Relaxed point defects in Sm2MgPdO6 (P21/c)

Each is one defect in a periodic cell, named by the atoms that it adds and removes. Nearby atoms may have rearranged, and its site needn't be the most stable one. Unless it was free, the lattice is the bulk crystal's, which may come from another functional.

C in place of one O atom (CMg8O47Pd8Sm16), loosely relaxed in r2SCAN:
80
Lattice="-10.778 0 0.0079 -5.356 5.6658 7.7278 5.356 5.6658 -7.7278" pbc="T T T"
Sm 2.518 5.325 -5.795
O -0.565 5.834 -5.786
O -6.027 5.926 -5.815
Sm -2.783 5.227 -5.728
O -3.847 6.841 -4.39
O -4.377 4 -4.275
O 1.558 6.801 -4.268
O 1.003 3.988 -4.24
Mg -8.092 2.853 -3.859
Pd -5.424 5.692 -3.903
Pd -0.041 5.675 -3.871
Mg 2.611 8.491 -3.838
O -1.665 4.545 -3.491
O -7.017 4.557 -3.46
O -6.461 7.37 -3.467
O -1.12 7.293 -3.439
O 0.518 5.52 -1.953
O -4.845 5.558 -1.999
Sm -0.133 8.799 -1.98
O -3.247 2.591 -1.95
O -8.627 2.674 -1.931
Sm -5.469 3.282 -1.851
Sm -0.096 3.277 -1.937
Sm -8.005 6.03 -1.92
Sm -2.602 6.001 -1.897
O -8.66 8.312 -1.88
O -3.25 8.303 -1.932
Sm -5.488 8.841 -1.901
O -1.709 10.174 -0.47
O -6.468 1.709 -0.415
O -1.595 4.453 -0.444
O -7.058 4.68 -0.414
O -6.466 7.439 -0.37
O -1.098 7.373 -0.38
O -7.127 10.211 -0.371
O -10.361 1.585 -0.172
Pd -2.58 2.699 -0.069
Pd -8.096 2.848 0.012
Mg -10.783 5.662 0.022
Mg -5.444 5.728 -0.002
Pd -8.104 8.491 0.034
Pd -2.717 8.5 -0.013
Mg -5.43 11.323 0.001
Mg -0.075 11.012 0.074
O -3.699 1.048 0.314
C -9.228 1.327 0.311
O -4.484 4.074 0.398
O -9.148 6.826 0.443
O -3.746 6.84 0.387
O -4.351 9.604 0.364
O -9.688 4.004 0.481
O -9.712 9.55 0.513
Sm -5.229 2.498 1.816
O -2.264 2.948 1.919
O -7.475 3.039 1.919
Sm -2.908 5.215 1.854
Sm -8.116 5.298 1.908
Sm -5.269 8.146 1.94
O -7.517 8.645 1.948
O -2.168 8.719 1.9
O -11.383 5.773 1.95
O -5.921 5.937 2.012
Sm -10.718 8.061 1.987
Sm -10.867 2.661 2.113
O -4.366 3.979 3.445
O -9.703 4.006 3.528
O -9.161 6.756 3.462
O -3.728 6.764 3.484
Mg -8.061 2.808 3.827
Pd -10.792 5.655 3.849
Pd -5.369 5.66 3.915
Mg -8.071 8.462 3.885
O -12.377 4.489 4.231
O -11.782 7.365 4.247
O -6.985 4.528 4.273
O -6.416 7.308 4.42
Sm -13.293 6.028 5.679
Sm -8.128 5.974 5.731
O -4.76 5.369 5.814
O -10.329 5.468 5.773

C in place of one O atom (CMg8O47Pd8Sm16, charge +2), loosely relaxed in r2SCAN:
80
Lattice="-10.778 0 0.0079 -5.356 5.6658 7.7278 5.356 5.6658 -7.7278" pbc="T T T"
Sm -2.755 5.248 -5.756
Sm 2.545 5.266 -5.803
O -0.509 5.831 -5.768
O -5.984 5.77 -5.727
O -4.36 3.957 -4.219
O 1.017 3.969 -4.24
O -3.786 6.732 -4.217
O 1.645 6.774 -4.219
Mg -2.688 2.845 -3.877
Pd 0.002 5.66 -3.853
Mg -8.119 2.804 -3.8
Pd -5.413 5.602 -3.819
O -1.627 4.552 -3.499
O -1.052 7.332 -3.473
O -6.408 7.358 -3.514
O -7.019 4.476 -3.373
Sm -8.004 6.18 -2.119
Sm -5.305 2.983 -1.989
Sm -0.204 3.16 -2.024
Sm -2.634 6.032 -1.954
Sm -0.118 8.87 -1.952
O -8.763 2.502 -1.871
O -3.065 2.655 -1.912
O -4.913 5.35 -1.908
O 0.562 5.459 -1.914
O -3.249 8.316 -1.939
O -8.642 8.389 -1.917
Sm -5.492 8.876 -1.91
O -6.508 7.293 -0.467
O -6.381 1.636 -0.432
O -1.587 4.505 -0.406
O -1.101 7.411 -0.44
O -7.005 10.143 -0.401
O -1.642 10.173 -0.379
O -0.98 1.775 -0.294
O -7.925 4.703 -0.212
Pd -8.16 2.676 0.041
Pd -2.647 2.846 0.017
C -9.122 4.344 0.024
Mg -5.282 5.735 -0.02
Mg -0.06 5.807 -0.007
Pd -8.084 8.484 0.018
Pd -2.7 8.505 -0.021
Mg -10.774 11.292 0.035
O -3.673 1.147 0.38
O -4.343 3.939 0.352
O -3.697 6.825 0.365
O -9.658 9.634 0.443
O -4.317 9.611 0.37
O -9.177 1.066 0.538
O -9.191 6.913 0.553
Sm -5.287 2.451 1.898
O -2.141 3.03 1.921
O -7.513 3.069 1.902
Sm -2.771 5.309 1.927
O -5.853 5.824 1.894
O -11.328 5.871 1.949
Sm -5.231 8.139 1.918
Sm -10.732 8.187 1.948
O -7.496 8.604 1.919
O -2.211 8.656 1.918
Sm -10.723 2.356 1.999
Sm -8.068 5.554 2.248
O -9.688 4.035 3.332
O -4.335 3.976 3.444
O -3.766 6.771 3.448
O -9.237 6.901 3.599
Mg -8.072 2.821 3.829
Mg -2.688 2.886 3.833
Pd -5.355 5.643 3.848
Pd -10.781 5.658 3.855
O -6.454 7.28 4.203
O -12.352 4.51 4.252
O -7.007 4.553 4.252
O -11.86 7.286 4.296
O -10.169 5.466 5.75
O -4.867 5.485 5.773
Sm -13.357 5.951 5.801
Sm -7.941 6.014 5.859
Mg -10.721 5.652 7.708

C in place of one O atom (CMg8O47Pd8Sm16, charge +4, atomic moments summing to 1.8 μB), loosely relaxed in r2SCAN:
80
Lattice="-10.778 0 0.0079 -5.356 5.6658 7.7278 5.356 5.6658 -7.7278" pbc="T T T"
Sm 2.536 5.316 -5.794
O -0.561 5.936 -5.771
O -6.022 5.979 -5.774
Sm -2.783 5.225 -5.71
O -4.41 3.98 -4.264
O -3.847 6.849 -4.311
O 0.958 3.972 -4.179
O 1.612 6.765 -4.179
Pd -5.445 5.659 -3.86
Pd -0.045 5.716 -3.854
Mg 2.604 8.511 -3.764
O -1.763 4.661 -3.579
O -1.047 7.392 -3.456
O -7.034 4.477 -3.355
O -6.466 7.34 -3.418
Sm -0.476 3.364 -2.181
O -2.991 2.621 -1.965
Sm -5.279 3.113 -2.027
O -4.891 5.449 -1.972
O -3.227 8.452 -1.958
O 0.504 5.466 -1.912
Sm -8.053 6.077 -1.943
Sm -2.683 6.153 -1.944
O -8.68 8.351 -1.853
Sm -0.135 8.932 -1.926
Sm -5.492 8.827 -1.793
O -9.036 2.464 -1.544
O -6.446 1.625 -0.657
C -9.578 1.91 -0.467
O -1.661 4.55 -0.44
O -6.527 7.351 -0.354
O -1.112 7.475 -0.397
O -7.054 10.127 -0.373
O -1.691 10.265 -0.383
O -7.301 4.789 -0.152
O -0.009 2.174 -0.131
Mg -0.118 5.83 -0.054
Mg -5.412 0.027 0.015
Pd -2.692 2.836 -0.015
Mg -5.425 5.692 -0.039
Pd -8.124 8.474 0.048
Pd -2.722 8.573 -0.025
Mg -10.804 11.147 0.14
O -8.916 1.007 0.199
Pd -7.769 2.98 0.199
O -3.677 1.117 0.33
O -4.492 3.96 0.302
O -3.75 6.883 0.291
O -4.349 9.659 0.368
O -9.21 6.82 0.495
O -9.698 9.605 0.519
Sm -2.895 5.329 1.864
O -11.35 5.7 1.899
Sm -10.764 8.093 1.942
Sm -5.238 8.159 1.92
O -7.509 8.599 1.93
O -2.227 8.706 1.896
Sm -5.084 2.503 1.997
O -2.42 3.007 1.955
O -7.25 3.292 1.997
O -5.653 5.877 1.984
Sm -7.917 5.598 2.085
Sm -10.991 2.65 2.334
O -9.559 4.133 3.307
O -9.259 6.88 3.524
O -4.278 4.058 3.587
O -3.673 6.785 3.571
Mg -8.027 2.894 3.813
Pd -10.769 5.646 3.808
Mg -8.128 8.476 3.795
Mg -2.682 8.505 3.821
Pd -5.311 5.714 3.94
O -12.219 4.338 4.192
O -11.859 7.312 4.234
O -6.477 7.31 4.166
O -6.941 4.606 4.29
O -10.316 5.478 5.742
Sm -13.244 5.85 5.652
Sm -8.12 5.927 5.759
O -4.833 5.573 5.891

C in place of one O atom (CMg8O47Pd8Sm16, charge -1, atomic moments summing to 0.6 μB), loosely relaxed in r2SCAN:
80
Lattice="-10.778 0 0.0079 -5.356 5.6658 7.7278 5.356 5.6658 -7.7278" pbc="T T T"
Sm -2.825 5.278 -5.773
Sm 2.53 5.321 -5.802
O -0.585 5.827 -5.791
O -6.012 5.862 -5.799
O -4.369 3.999 -4.281
O 1.006 3.994 -4.258
O -3.817 6.807 -4.298
O 1.557 6.801 -4.286
Mg 2.68 2.843 -3.872
Pd -5.42 5.671 -3.88
Pd -0.044 5.67 -3.879
Mg 2.637 8.485 -3.865
O -7.021 4.544 -3.457
O -1.66 4.542 -3.487
O -6.461 7.348 -3.462
O -1.107 7.304 -3.449
O -3.27 2.595 -1.958
O -4.841 5.541 -1.978
O 0.515 5.52 -1.959
Sm -0.115 8.795 -1.983
O -8.63 2.697 -1.941
Sm -0.094 3.256 -1.905
Sm -8.009 6.016 -1.921
Sm -2.606 6.01 -1.918
O -8.646 8.298 -1.896
O -3.26 8.313 -1.926
Sm -5.509 8.854 -1.923
Sm -5.492 3.275 -1.829
O -1.703 10.185 -0.47
O -6.469 1.706 -0.396
O -1.615 4.467 -0.449
O -7.053 4.707 -0.414
O -1.101 7.375 -0.395
O -6.454 7.45 -0.37
O -7.095 10.186 -0.397
O -10.478 1.631 -0.174
Pd -2.593 2.702 -0.078
Pd -8.102 2.858 0.005
Mg -5.442 5.737 0.009
Mg -0.02 5.664 0.014
Pd -8.101 8.49 0.025
Pd -2.715 8.504 -0.014
Mg -0.052 11.043 0.041
Mg -5.426 11.319 -0.003
O -3.702 1.044 0.315
C -9.267 1.284 0.265
O -4.505 4.08 0.432
O -9.154 6.834 0.437
O -3.742 6.843 0.394
O -4.344 9.609 0.367
O -9.685 4.032 0.474
O -9.728 9.533 0.475
Sm -5.26 2.489 1.819
O -2.202 2.938 1.908
O -7.502 3.021 1.925
Sm -2.893 5.198 1.853
Sm -8.14 5.282 1.895
O -11.393 5.813 1.949
Sm -5.28 8.156 1.935
O -7.529 8.676 1.936
O -2.166 8.717 1.9
Sm -10.775 2.562 2.047
O -5.951 5.956 2.003
Sm -10.716 8.076 1.986
O -4.365 3.969 3.431
O -9.715 4.003 3.508
O -9.163 6.757 3.452
O -3.74 6.767 3.464
Mg -8.064 2.818 3.84
Pd -10.803 5.656 3.847
Pd -5.374 5.658 3.897
Mg -8.076 8.476 3.877
O -12.394 4.503 4.246
O -6.99 4.527 4.272
O -11.785 7.37 4.26
O -6.422 7.311 4.407
Sm -8.122 5.988 5.728
Sm -13.329 6.058 5.735
O -4.762 5.347 5.784
O -10.314 5.469 5.767

C in place of one O atom (CMg8O47Pd8Sm16, charge +1, atomic moments summing to 0.9 μB), loosely relaxed in r2SCAN:
80
Lattice="-10.778 0 0.0079 -5.356 5.6658 7.7278 5.356 5.6658 -7.7278" pbc="T T T"
Sm -2.798 5.222 -5.752
Sm 2.519 5.312 -5.784
O -0.576 5.841 -5.785
O -6.037 5.948 -5.818
O -3.852 6.847 -4.412
O -4.389 4.001 -4.298
O 1.551 6.8 -4.272
O 0.982 3.974 -4.237
Mg 2.681 2.85 -3.88
Pd -5.427 5.698 -3.915
Pd -0.047 5.675 -3.876
Mg 2.608 8.484 -3.839
O -7.029 4.566 -3.477
O -1.677 4.551 -3.507
O -1.1 7.313 -3.463
O -6.461 7.373 -3.466
Sm -0.067 3.282 -2.008
O -4.825 5.536 -2.016
O 0.511 5.523 -1.958
Sm -0.118 8.804 -1.972
O -3.271 2.573 -1.938
O -8.619 2.686 -1.936
Sm -5.524 3.258 -1.904
Sm -7.997 6.016 -1.9
Sm -2.591 6.015 -1.914
O -8.648 8.303 -1.883
O -3.255 8.309 -1.932
Sm -5.497 8.845 -1.893
O -1.604 4.434 -0.462
O -1.722 10.188 -0.47
O -6.498 1.696 -0.418
O -6.982 4.627 -0.422
O -6.46 7.422 -0.364
O -1.094 7.373 -0.384
O -7.127 10.202 -0.365
O -10.456 1.651 -0.146
Pd -8.117 2.843 0.014
Pd -2.689 2.77 -0.048
Mg -10.781 5.655 0.015
Mg -5.396 5.725 -0.041
Pd -8.103 8.478 0.032
Pd -2.715 8.5 -0.016
Mg -5.439 11.327 0.005
Mg -0.077 11.019 0.075
O -3.715 1.084 0.34
C -9.3 1.352 0.265
O -4.393 4.003 0.348
O -9.131 6.808 0.426
O -3.729 6.827 0.388
O -4.35 9.608 0.368
O -9.664 4.033 0.505
O -9.718 9.539 0.486
Sm -5.279 2.472 1.875
O -7.499 3.031 1.917
O -2.276 2.984 1.91
Sm -8.09 5.306 1.908
Sm -2.872 5.268 1.92
O -11.369 5.761 1.948
Sm -5.278 8.127 1.925
O -7.524 8.629 1.946
O -2.166 8.709 1.895
O -5.856 5.87 1.98
Sm -10.714 8.056 1.968
Sm -10.852 2.705 2.149
O -4.359 3.983 3.451
O -9.161 6.755 3.466
O -3.74 6.777 3.503
O -9.686 4.025 3.56
Mg -8.064 2.806 3.832
Pd -10.794 5.659 3.852
Pd -5.365 5.654 3.913
Mg -8.085 8.471 3.887
O -12.382 4.495 4.212
O -11.8 7.358 4.226
O -6.978 4.52 4.254
O -6.436 7.298 4.405
Sm -8.15 5.931 5.693
Sm -13.295 6.022 5.689
O -4.777 5.392 5.822
O -10.35 5.478 5.778

C in place of one O atom (CMg8O47Pd8Sm16, charge +3, atomic moments summing to 0.9 μB), loosely relaxed in r2SCAN:
80
Lattice="-10.778 0 0.0079 -5.356 5.6658 7.7278 5.356 5.6658 -7.7278" pbc="T T T"
Sm 2.3 5.286 -5.902
Sm -2.685 5.42 -5.895
O -0.407 5.818 -5.806
O -3.815 6.917 -4.556
O -4.952 4.184 -4.457
O 1.002 3.974 -4.326
O 1.633 6.724 -4.178
C -5.788 4.902 -3.877
Pd -0.03 5.639 -3.874
O -7.054 4.676 -3.781
O -6.318 7.724 -3.701
O -1.694 4.541 -3.549
O -1.043 7.343 -3.489
Pd -5.066 6.385 -2.949
O -3.033 2.574 -1.956
O -8.672 2.738 -1.953
O -3.44 8.137 -1.978
Sm -0.058 8.866 -1.977
Sm -5.616 9.096 -1.967
Sm -0.15 3.122 -1.93
O 0.375 5.457 -1.942
Sm -8.162 5.994 -1.867
O -8.604 8.299 -1.926
O -4.388 5.005 -1.752
Sm -2.345 5.972 -1.842
Sm -5.278 2.86 -1.709
O -6.952 4.443 -0.572
O -6.463 7.368 -0.487
O -1.055 7.403 -0.38
O -7.099 10.235 -0.414
O -1.668 10.197 -0.371
O -6.57 1.629 -0.322
O -1.042 1.648 -0.265
O -1.571 4.413 -0.321
Pd -2.742 8.479 -0.054
Pd -2.661 2.787 0.03
Pd -8.09 2.868 -0.033
Mg -10.764 5.614 0.036
Mg -5.322 5.569 -0.034
Pd -8.082 8.522 -0.021
O -3.814 1.187 0.31
O -9.094 6.806 0.314
O -4.366 9.614 0.313
O -9.196 1.194 0.383
O -9.6 4.067 0.393
O -3.722 6.812 0.427
O -9.715 9.674 0.413
O -4.278 3.863 0.494
Sm -10.739 8.042 1.751
O -2.173 8.75 1.838
Sm -10.647 2.626 1.928
O -2.184 2.923 1.917
O -7.53 3.054 1.873
O -11.345 5.82 1.927
O -5.898 5.795 1.898
Sm -5.313 8.072 1.859
O -7.572 8.752 1.896
Sm -5.32 2.488 1.992
Sm -2.809 5.244 1.953
Sm -8.152 5.336 1.956
O -3.772 6.782 3.436
O -9.216 6.937 3.368
O -4.33 3.953 3.493
O -9.68 4.147 3.456
Mg -8.094 2.823 3.841
Pd -5.366 5.633 3.816
Pd -10.791 5.784 3.83
Mg -7.963 8.437 3.815
Mg -2.726 8.467 3.795
Mg -2.681 2.841 3.856
O -6.978 4.502 4.244
O -12.427 4.679 4.224
O -6.393 7.287 4.206
O -11.825 7.459 4.266
O -4.837 5.487 5.712
Sm -13.403 6.118 5.747
O -10.241 5.709 5.751
Sm -7.935 5.978 5.772
Mg -5.302 5.668 7.573
Mg -10.792 5.683 7.688

Co in place of one Pd atom (CoMg8O48Pd7Sm16, charge -1, atomic moments summing to 2 μB), loosely relaxed in r2SCAN:
80
Lattice="-10.778 0 0.0079 -5.356 5.6658 7.7278 5.356 5.6658 -7.7278" pbc="T T T"
Mg -5.41 5.666 -7.707
Sm 2.659 5.305 -5.756
O -0.614 5.852 -5.771
Sm -2.877 5.275 -5.714
O -5.867 5.804 -5.721
O 1.022 3.991 -4.271
O 1.593 6.792 -4.277
O -4.327 3.917 -4.231
O -3.827 6.764 -4.199
Co -5.407 5.666 -3.859
Pd -0.018 5.666 -3.863
Mg -2.714 8.474 -3.873
Mg -8.1 2.857 -3.845
O -6.987 4.567 -3.519
O -1.058 7.341 -3.455
O -6.487 7.414 -3.487
O -1.629 4.539 -3.449
Sm -5.475 3.24 -1.976
O -4.947 5.527 -1.997
O 0.577 5.48 -1.955
Sm -2.694 6.027 -1.969
Sm -7.937 6.056 -2.003
Sm -5.507 8.842 -1.975
O -8.652 2.642 -1.905
O -3.24 2.643 -1.908
Sm -0.111 3.214 -1.908
O -8.669 8.32 -1.901
O -3.248 8.327 -1.911
Sm -0.12 8.857 -1.924
O -6.455 1.722 -0.409
O -1.079 1.7 -0.377
O -7.059 4.512 -0.428
O -1.668 4.521 -0.42
O -6.475 7.374 -0.411
O -1.098 7.362 -0.42
O -7.032 10.154 -0.441
O -1.647 10.175 -0.393
Pd -8.085 2.833 0.005
Pd -2.696 2.833 0.001
Mg -5.405 5.665 -0.011
Mg 0.005 5.682 -0.013
Pd -8.085 8.498 0.005
Pd -2.696 8.499 0.001
Mg -5.397 11.316 0.015
O -3.724 1.145 0.422
O -9.111 1.154 0.438
O -9.715 3.943 0.42
O -4.314 3.966 0.379
O -3.746 6.823 0.395
O -9.696 9.623 0.421
O -4.294 9.635 0.422
O -9.138 6.843 0.452
Sm -5.281 2.451 1.911
O -7.518 3.023 1.915
O -2.152 3.022 1.91
Sm -8.182 5.288 1.933
Sm -2.769 5.309 1.93
O -5.937 5.856 1.949
Sm -5.273 8.14 1.926
O -7.501 8.677 1.911
O -2.144 8.671 1.913
Sm -10.695 2.426 1.987
O -11.306 5.861 1.954
Sm -10.663 8.156 1.985
O -4.34 3.996 3.431
O -9.73 3.98 3.469
O -9.111 6.74 3.5
O -3.762 6.801 3.456
Mg -2.692 2.858 3.868
Pd -10.763 5.666 3.869
Pd -5.374 5.666 3.865
Mg -8.056 8.473 3.862
O -12.415 4.592 4.238
O -6.986 4.53 4.274
O -6.408 7.335 4.299
O -11.796 7.352 4.268
O -10.22 5.471 5.784
O -4.811 5.476 5.781
Sm -13.344 6.043 5.806
Sm -7.979 6.022 5.8

Co in place of one Pd atom (CoMg8O48Pd7Sm16, charge +1, atomic moments summing to 1.9 μB), loosely relaxed in r2SCAN:
80
Lattice="-10.778 0 0.0079 -5.356 5.6658 7.7278 5.356 5.6658 -7.7278" pbc="T T T"
Mg -5.408 5.659 -7.712
Sm -2.824 5.305 -5.762
Sm 2.603 5.313 -5.791
O -0.583 5.853 -5.772
O -5.867 5.808 -5.672
O 1.055 4.014 -4.28
O 1.596 6.79 -4.261
O -4.403 4.064 -4.219
O -3.886 6.731 -4.192
Mg -2.711 2.839 -3.851
Co -5.407 5.666 -3.859
Pd -0.018 5.666 -3.863
Mg -2.718 8.495 -3.853
O -1.632 4.542 -3.465
O -6.928 4.601 -3.526
O -6.411 7.267 -3.499
O -1.092 7.318 -3.446
O -4.947 5.524 -2.046
O 0.547 5.478 -1.953
Sm -7.99 6.026 -1.956
O -8.618 2.669 -1.914
O -3.243 2.659 -1.909
Sm -5.483 3.197 -1.934
Sm -0.098 3.198 -1.908
Sm -2.64 6.018 -1.935
O -8.613 8.304 -1.912
O -3.253 8.312 -1.909
Sm -5.495 8.856 -1.938
Sm -0.096 8.858 -1.936
O -6.468 1.712 -0.397
O -1.077 1.699 -0.355
O -7.045 4.503 -0.427
O -1.659 4.511 -0.407
O -6.471 7.381 -0.396
O -1.083 7.378 -0.401
O -7.048 10.169 -0.411
O -1.651 10.18 -0.378
Pd -8.084 2.833 0.005
Pd -2.696 2.833 0.002
Mg -5.406 5.672 -0.006
Mg 0.001 5.674 -0.006
Pd -8.085 8.498 0.006
Pd -2.695 8.498 0.001
Mg -5.393 11.323 0.008
O -9.126 1.163 0.436
O -3.733 1.155 0.409
O -9.702 3.953 0.407
O -4.315 3.967 0.357
O -9.122 6.827 0.421
O -3.741 6.818 0.38
O -9.699 9.616 0.406
O -4.309 9.618 0.403
Sm -10.687 2.469 1.944
Sm -5.294 2.468 1.91
O -7.552 2.997 1.924
O -2.149 3.007 1.912
Sm -8.174 5.296 1.947
Sm -2.779 5.302 1.929
Sm -10.675 8.142 1.948
Sm -5.296 8.139 1.938
O -7.557 8.693 1.923
O -2.14 8.685 1.911
O -11.31 5.858 1.956
O -5.932 5.852 1.951
O -4.339 3.988 3.447
O -9.729 3.982 3.468
O -9.151 6.8 3.48
O -3.76 6.792 3.456
Mg -2.681 2.827 3.854
Pd -10.763 5.666 3.869
Pd -5.374 5.666 3.865
Mg -2.674 8.502 3.855
O -12.375 4.531 4.258
O -6.989 4.539 4.274
O -6.41 7.344 4.284
O -11.797 7.35 4.27
O -10.216 5.474 5.781
O -4.816 5.48 5.779
Sm -13.352 6.035 5.791
Sm -7.97 6.029 5.802

Co in place of one Pd atom (CoMg8O48Pd7Sm16, charge +3, atomic moments summing to 3.7 μB), loosely relaxed in r2SCAN:
80
Lattice="-10.778 0 0.0079 -5.356 5.6658 7.7278 5.356 5.6658 -7.7278" pbc="T T T"
Sm -2.828 5.324 -5.777
Sm 2.618 5.315 -5.794
O -0.57 5.847 -5.767
O -5.863 5.804 -5.678
O 1.051 4.019 -4.275
O 1.59 6.788 -4.26
O -4.408 4.091 -4.207
O -3.893 6.733 -4.186
Mg -2.711 2.838 -3.851
Co -5.407 5.666 -3.859
Pd -0.018 5.665 -3.864
Mg -2.718 8.495 -3.849
O -1.627 4.544 -3.465
O -6.921 4.598 -3.532
O -6.406 7.24 -3.511
O -1.088 7.311 -3.45
O -4.951 5.528 -2.039
O 0.533 5.485 -1.959
O -8.601 2.677 -1.913
O -3.235 2.661 -1.907
Sm -5.485 3.21 -1.921
Sm -0.095 3.186 -1.915
Sm -7.986 6.007 -1.941
Sm -2.655 6.016 -1.93
O -8.593 8.301 -1.913
O -3.24 8.318 -1.905
Sm -5.487 8.847 -1.926
Sm -0.088 8.855 -1.935
O -6.472 1.717 -0.384
O -1.082 1.704 -0.353
O -7.046 4.502 -0.398
O -1.659 4.505 -0.397
O -6.472 7.383 -0.385
O -1.086 7.383 -0.386
O -7.05 10.167 -0.4
O -1.658 10.18 -0.372
Pd -8.085 2.833 0.006
Pd -2.697 2.833 0.001
Mg -5.403 5.673 -0.004
Mg 0 5.673 -0.005
Pd -8.085 8.499 0.005
Pd -2.697 8.498 0.001
Mg -10.768 11.324 0.014
Mg -5.392 11.325 0.008
O -9.125 1.164 0.408
O -3.732 1.161 0.4
O -9.698 3.949 0.393
O -4.311 3.962 0.356
O -9.12 6.83 0.409
O -3.734 6.817 0.376
O -9.698 9.614 0.395
O -4.307 9.614 0.388
Sm -10.684 2.457 1.931
Sm -5.297 2.479 1.917
O -7.568 2.988 1.923
O -2.157 3.004 1.908
Sm -8.161 5.298 1.942
Sm -2.779 5.31 1.928
Sm -5.304 8.143 1.937
Sm -10.683 8.151 1.936
O -7.577 8.696 1.923
O -2.153 8.679 1.906
O -5.916 5.849 1.955
O -11.299 5.853 1.962
O -9.74 3.978 3.474
O -4.337 3.992 3.458
O -9.163 6.802 3.473
O -3.763 6.788 3.471
Mg -2.681 2.828 3.852
Pd -10.764 5.665 3.869
Pd -5.374 5.665 3.866
Mg -2.674 8.502 3.851
O -12.363 4.529 4.265
O -6.986 4.544 4.26
O -6.412 7.339 4.272
O -11.786 7.353 4.264
O -10.227 5.479 5.776
O -4.831 5.483 5.775
Sm -13.365 6.032 5.796
Sm -7.968 6.021 5.803

Co in place of one Pd atom (CoMg8O48Pd7Sm16, charge -3, atomic moments summing to 3.9 μB), loosely relaxed in r2SCAN:
80
Lattice="-10.778 0 0.0079 -5.356 5.6658 7.7278 5.356 5.6658 -7.7278" pbc="T T T"
Sm 2.665 5.318 -5.799
O -5.882 5.809 -5.77
O -0.615 5.836 -5.774
Sm -2.889 5.258 -5.733
O 1.025 4.001 -4.266
O 1.627 6.736 -4.265
O -4.327 3.9 -4.246
O -3.843 6.679 -4.164
Mg -2.713 2.838 -3.863
Mg 2.667 2.901 -3.855
Co -5.407 5.666 -3.859
Pd -0.018 5.666 -3.863
Mg -2.703 8.43 -3.87
Mg 2.677 8.494 -3.863
O -6.971 4.652 -3.554
O -1.663 4.596 -3.461
O -1.062 7.33 -3.46
O -6.488 7.432 -3.472
Sm -5.491 3.25 -1.991
O 0.579 5.495 -1.952
Sm -7.925 6.074 -1.984
Sm -5.492 8.876 -2.004
Sm -0.112 8.886 -1.963
O -8.684 2.685 -1.896
O -3.28 2.673 -1.894
Sm -0.129 3.225 -1.927
O -4.932 5.523 -1.947
Sm -2.702 6.013 -1.926
O -8.68 8.3 -1.892
O -3.261 8.286 -1.902
O -7.056 10.17 -0.462
O -6.467 1.712 -0.438
O -1.1 1.687 -0.428
O -7.05 4.499 -0.449
O -1.655 4.506 -0.432
O -6.463 7.391 -0.43
O -1.09 7.374 -0.449
O -1.666 10.183 -0.433
Pd -8.085 2.833 0.005
Pd -2.696 2.833 0.001
Mg -5.408 5.667 0.01
Mg 0.005 5.69 -0.006
Pd -8.085 8.499 0.005
Pd -2.696 8.499 0.001
Mg -5.397 11.307 0.008
O -3.737 1.159 0.434
O -9.704 3.954 0.449
O -4.293 3.979 0.43
O -3.726 6.814 0.435
O -9.708 9.606 0.44
O -9.121 1.167 0.458
O -9.114 6.827 0.472
O -4.302 9.623 0.451
Sm -5.263 2.441 1.929
O -7.486 2.981 1.906
O -2.112 2.993 1.897
O -11.34 5.86 1.925
O -5.97 5.86 1.923
O -7.49 8.698 1.902
O -2.131 8.712 1.904
Sm -10.678 2.416 2.002
Sm -8.196 5.241 1.986
Sm -2.784 5.274 1.993
Sm -10.677 8.122 2.014
Sm -5.28 8.111 1.965
O -4.301 3.829 3.428
O -9.666 3.81 3.457
O -9.077 6.747 3.504
O -3.734 6.819 3.466
Pd -10.763 5.666 3.869
Pd -5.374 5.666 3.865
O -12.449 4.584 4.234
O -7.014 4.513 4.264
O -11.86 7.522 4.281
O -6.448 7.503 4.302
Sm -7.964 6.057 5.737
O -10.186 5.471 5.813
O -4.778 5.472 5.807
Sm -13.33 6.09 5.752
Mg -16.118 5.664 7.728

Co in place of one Pd atom (CoMg8O48Pd7Sm16, atomic moments summing to 2.9 μB), loosely relaxed in r2SCAN:
80
Lattice="-10.778 0 0.0079 -5.356 5.6658 7.7278 5.356 5.6658 -7.7278" pbc="T T T"
Mg -5.41 5.663 -7.708
Sm -2.84 5.281 -5.752
Sm 2.61 5.305 -5.789
O -0.594 5.852 -5.773
O -5.88 5.811 -5.687
O 1.05 4.009 -4.278
O 1.595 6.79 -4.271
O -4.343 3.967 -4.231
O -3.867 6.743 -4.2
Mg -8.093 2.845 -3.86
Co -5.407 5.666 -3.859
Pd -0.018 5.666 -3.863
Mg -2.721 8.487 -3.858
O -1.631 4.542 -3.455
O -6.947 4.588 -3.517
O -6.471 7.365 -3.486
O -1.085 7.322 -3.448
O -4.934 5.52 -2.031
O 0.557 5.479 -1.953
Sm -7.975 6.051 -1.966
Sm -5.504 8.858 -1.954
O -8.63 2.662 -1.913
O -3.239 2.655 -1.909
Sm -5.475 3.206 -1.944
Sm -0.105 3.207 -1.908
Sm -2.646 6.027 -1.936
O -8.656 8.315 -1.903
O -3.254 8.315 -1.909
Sm -0.114 8.86 -1.925
O -6.461 1.717 -0.4
O -1.076 1.701 -0.361
O -7.048 4.507 -0.426
O -1.66 4.513 -0.408
O -6.473 7.374 -0.412
O -1.089 7.369 -0.409
O -7.043 10.164 -0.427
O -1.65 10.18 -0.387
Pd -8.085 2.833 0.005
Pd -2.696 2.833 0.001
Mg -5.404 5.669 -0.009
Mg 0.004 5.678 -0.006
Pd -8.085 8.499 0.005
Pd -2.696 8.499 0.001
Mg -5.397 11.319 0.008
O -9.122 1.159 0.437
O -3.733 1.152 0.41
O -9.708 3.948 0.41
O -4.317 3.965 0.363
O -9.127 6.832 0.437
O -3.742 6.818 0.389
O -9.697 9.623 0.423
O -4.303 9.628 0.412
Sm -5.287 2.459 1.91
O -7.54 3.004 1.923
O -2.153 3.011 1.911
Sm -8.175 5.291 1.938
Sm -2.772 5.304 1.931
O -5.931 5.851 1.949
Sm -5.278 8.138 1.928
O -7.515 8.682 1.913
O -2.137 8.682 1.911
Sm -10.696 2.46 1.955
O -11.309 5.854 1.956
Sm -10.665 8.138 1.964
O -4.341 3.99 3.439
O -9.737 3.973 3.469
O -9.123 6.758 3.49
O -3.76 6.797 3.458
Mg -2.688 2.847 3.867
Pd -10.763 5.666 3.869
Pd -5.374 5.666 3.865
Mg -8.06 8.484 3.863
O -12.404 4.573 4.248
O -6.988 4.534 4.272
O -6.407 7.342 4.292
O -11.789 7.358 4.268
O -10.217 5.477 5.782
O -4.817 5.481 5.782
Sm -13.351 6.041 5.8
Sm -7.977 6.027 5.798
